Relaxed structures: Pm-3m Sr3SnO(110) on Fm-3m CsF(110)

2 cells of Sr3SnO(110) on 3 of CsF(110), with [1-10] along [1-1-2]; the film is strained by +0.4% and +0.4% in the plane and −0.1% along its normal. The learned potential PET-MAD placed the film on the substrate, for up to three pairs of terminations. DFT then relaxed up to 6 Å on each side of the interface, with the rest of the substrate held and the rest of the film rigid, and the same atoms of each slab alone.

The interface (27 Cs, 27 F, 8 O, 8 Sn and 24 Sr atoms), relaxed in r2SCAN+rVV10:
94
Lattice="4.2077 5.9507 0 -8.4155 5.9507 0 0 0 46.08" pbc="T T F"
Cs -0.002 0.001 6.648
Cs -4.209 5.952 6.648
Cs -0.002 5.952 6.648
F -4.196 2.971 6.848
F 0.012 2.971 6.848
F -4.196 8.922 6.848
F -6.318 5.956 8.614
F -2.111 5.956 8.614
F 2.097 5.956 8.614
Cs -2.091 2.983 8.765
Cs -6.299 8.933 8.765
Cs -2.091 8.933 8.765
F -4.205 2.975 10.915
F 0.003 2.975 10.915
Cs -4.221 5.95 10.857
Cs -0.013 5.95 10.857
Cs 4.195 5.95 10.857
F -4.205 8.925 10.915
Cs -2.104 2.975 12.992
Cs 2.104 2.975 12.992
F -6.312 5.951 12.992
F -2.104 5.951 12.992
F 2.104 5.951 12.992
Cs -2.104 8.926 12.992
Cs 0 0 15.096
F -4.208 2.975 15.096
F 0 2.975 15.096
Cs -4.208 5.951 15.096
Cs 0 5.951 15.096
F -4.208 8.926 15.096
Cs -2.104 2.975 17.2
Cs 2.104 2.975 17.2
F -6.312 5.951 17.2
F -2.104 5.951 17.2
F 2.104 5.951 17.2
Cs -2.104 8.926 17.2
F -0.006 2.987 19.318
Cs -4.186 5.901 19.305
F -4.114 8.915 19.257
Cs -0.029 0.025 19.363
F -4.19 2.971 19.434
Cs -0.012 5.981 19.351
Cs -6.221 8.96 21.225
F -2.107 5.948 21.445
F -6.382 5.978 21.402
Cs -2.132 9.014 21.474
Cs -1.987 2.865 21.608
F 2.02 5.901 21.577
F 0.648 2.918 23.446
Cs -4.317 6.221 23.381
F -0.068 8.89 23.378
Cs -0.225 5.78 23.573
Cs 3.965 5.937 24.099
F -4.421 8.94 24.437
Sr 1.751 2.784 25.57
Sr -4.101 3.242 25.715
Sr -3.4 8.911 26.809
O 2.816 4.331 27.15
Sn -5.515 5.924 27.081
O -1.106 7.626 27.124
Sn -1.212 2.962 27.166
Sr 0.867 5.968 27.367
Sr -2.408 5.936 28.649
Sr 4.09 5.931 28.713
Sr 1.985 2.972 29.028
Sr -0.37 8.915 29.076
O 0.852 1.477 30.73
Sr -1.274 2.975 30.674
O -3.386 4.479 30.722
Sn 0.824 5.938 30.738
Sn -3.39 8.907 30.713
Sr -5.466 5.961 30.759
Sr 1.893 2.984 32.52
Sr -2.314 5.96 32.52
Sr 3.997 5.96 32.52
Sr -0.211 8.935 32.52
Sn -1.298 2.938 34.329
O 2.941 4.467 34.316
Sn -5.506 5.913 34.329
Sr 0.863 5.996 34.313
O -1.267 7.442 34.316
Sr -3.345 8.971 34.313
Sr 1.811 2.873 35.962
Sr -2.396 5.848 35.962
Sr 3.926 5.859 36.366
Sr -0.282 8.835 36.366
Sn 0.775 5.868 37.846
Sn -3.432 8.844 37.846
O 0.971 1.688 37.949
O -3.236 4.663 37.949
Sr -1.339 2.881 38.018
Sr -5.547 5.856 38.018
Sr 2.121 3.311 39.371
Sr -2.087 6.287 39.371

The strained slab of Pm-3m Sr3SnO(110) alone (8 O, 8 Sn and 24 Sr atoms), relaxed in r2SCAN+rVV10:
40
Lattice="4.2077 5.9507 0 -8.4155 5.9507 0 0 0 26.88" pbc="T T F"
Sr 0.041 0.323 6.588
Sr -4.168 3.296 6.588
O 3.11 4.663 8.035
Sr 0.799 5.854 7.991
O -1.099 7.637 8.036
Sr -3.414 8.831 7.99
Sn -1.309 2.877 8.121
Sn -5.516 5.853 8.121
Sr 1.856 2.89 9.607
Sr -2.35 5.867 9.6
Sr 3.945 5.844 9.993
Sr -0.263 8.82 9.993
O 0.871 1.496 11.647
Sr -1.216 3.01 11.642
O -3.338 4.47 11.648
Sn 0.826 5.896 11.619
Sr -5.422 5.984 11.642
Sn -3.381 8.871 11.619
Sr 1.927 2.987 13.439
Sr -2.281 5.963 13.439
Sr 4.031 5.963 13.439
Sr -0.177 8.938 13.439
Sn -1.264 2.941 15.248
O 2.975 4.47 15.235
Sn -5.472 5.916 15.248
Sr 0.897 5.999 15.232
O -1.233 7.445 15.235
Sr -3.311 8.974 15.232
Sr 1.845 2.876 16.881
Sr -2.363 5.851 16.881
Sr 3.959 5.863 17.284
Sr -0.248 8.838 17.284
Sn 0.809 5.871 18.765
Sn -3.399 8.847 18.765
O 1.005 1.691 18.868
Sr -1.305 2.884 18.936
O -3.202 4.666 18.868
Sr -5.513 5.86 18.936
Sr 2.155 3.314 20.29
Sr -2.053 6.29 20.29
